Relaxed surfaces of Hg3Hf2Ta13 (Cmm2)

Miller indices refer to the conventional cell with roughly a = 14.1 Å, b = 4.7 Å, c = 20.6 Å. A slab's termination, or an adsorbate's site, needn't be the most stable one. Unless it was free, the lattice is the bulk crystal's, which may come from another functional.

A (001) slab (4 Hf, 6 Hg and 26 Ta atoms), relaxed in r2SCAN with the first 18 atoms held:
36
Lattice="4.7054 0 0 2.3527 7.0581 0 0 0 33.6351" pbc="T T F"
Ta 0 0 12.585
Ta 2.353 2.354 12.574
Ta 4.705 4.704 12.574
Ta 2.353 0 14.261
Ta 4.705 2.357 14.273
Ta 2.353 4.701 14.273
Ta 0 0 15.907
Ta 2.353 2.351 15.899
Ta 4.705 4.707 15.899
Ta 2.353 0 17.515
Ta 4.705 2.354 17.515
Ta 2.353 4.704 17.515
Ta 0 0 19.165
Ta 2.353 2.354 19.173
Ta 4.705 4.704 19.173
Ta 2.353 0 20.838
Ta 4.705 2.352 20.836
Ta 2.353 4.706 20.836
Hg 2.353 0 7.422
Hg 4.705 2.449 7.552
Hg 2.353 4.609 7.552
Hf 0 0 9.239
Ta 2.353 2.302 9.443
Ta 4.705 4.756 9.443
Ta 2.353 0 10.994
Ta 4.705 2.372 10.965
Ta 2.353 4.687 10.965
Ta 0 0 22.416
Ta 2.353 2.353 22.415
Ta 4.705 4.705 22.415
Hf 2.353 0 24.208
Hf 4.705 2.353 24.213
Hf 2.353 4.705 24.213
Hg 0 0 26.127
Hg 2.353 2.352 26.128
Hg 4.705 4.706 26.128
